Relaxed crystal structures

Li4IrO5 (P-1), relaxed in r2SCAN:
{"group": "P-1", "cell": {"a": 5.07, "b": 7.692, "c": 5.04, "alpha": 101.68, "beta": 101.18, "gamma": 108.45}, "sites": [["Ir", "2i", 0.2121, 0.2131, 0.1075], ["Li", "1c", 0, 0.5, 0], ["Li", "1b", 0, 0, 0.5], ["Li", "2i", 0.6, 0.1018, 0.7799], ["Li", "2i", 0.3917, 0.394, 0.698], ["Li", "2i", 0.1969, 0.6922, 0.5751], ["O", "2i", 0.8242, 0.0427, 0.1309], ["O", "2i", 0.5721, 0.3369, 0.0534], ["O", "2i", 0.1915, 0.4324, 0.3361], ["O", "2i", 0.3947, 0.1554, 0.4308], ["O", "2i", 0.011, 0.2517, 0.7747]]}

Sr3Ir2O9 (C2), relaxed in r2SCAN:
{"group": "C2", "cell": {"a": 9.575, "b": 5.536, "c": 7.463, "beta": 116.02}, "sites": [["Sr", "2a", 0, 0, 0], ["Sr", "4c", 0.2127, 0.0031, 0.6323], ["Ir", "4c", 0.108, 0.4988, 0.8213], ["O", "2a", 0, 0.4613, 0], ["O", "4c", 0.0174, 0.7623, 0.3038], ["O", "4c", 0.03, 0.2726, 0.342], ["O", "4c", 0.226, 0.5274, 0.6815], ["O", "4c", 0.2436, 0.2122, 0.9638]]}

K6Ir2O7 (C2/m), relaxed in r2SCAN:
{"group": "C2/m", "cell": {"a": 13.771, "b": 4.095, "c": 12.015, "beta": 120.28}, "sites": [["O", "2a", 0, 0, 0], ["Ir", "4i", 0.1208, 0, 0.1768], ["O", "4i", 0.2408, 0, 0.3479], ["O", "4i", 0.2253, 0, 0.1185], ["O", "4i", 0.016, 0, 0.2371], ["K", "4i", 0.6128, 0, 0.9423], ["K", "4i", 0.8389, 0, 0.2708], ["K", "4i", 0.6331, 0, 0.3971]]}

K2Na4Ir2O7 (C2/m), relaxed in r2SCAN:
{"group": "C2/m", "cell": {"a": 13.225, "b": 3.755, "c": 11.696, "beta": 123.15}, "sites": [["O", "2a", 0, 0, 0], ["Ir", "4i", 0.1297, 0, 0.1925], ["O", "4i", 0.259, 0, 0.3749], ["O", "4i", 0.2434, 0, 0.1429], ["O", "4i", 0.02, 0, 0.252], ["K", "4i", 0.6172, 0, 0.9438], ["Na", "4i", 0.8494, 0, 0.2809], ["Na", "4i", 0.6406, 0, 0.396]]}

K4Na2Ir2O7 (C2/m), relaxed in r2SCAN:
{"group": "C2/m", "cell": {"a": 13.841, "b": 3.883, "c": 11.725, "beta": 124.44}, "sites": [["O", "2a", 0, 0, 0], ["Ir", "4i", 0.1324, 0, 0.1905], ["O", "4i", 0.2621, 0, 0.3758], ["O", "4i", 0.2351, 0, 0.1329], ["O", "4i", 0.033, 0, 0.256], ["K", "4i", 0.6129, 0, 0.9382], ["K", "4i", 0.8675, 0, 0.3088], ["Na", "4i", 0.6511, 0, 0.3929]]}
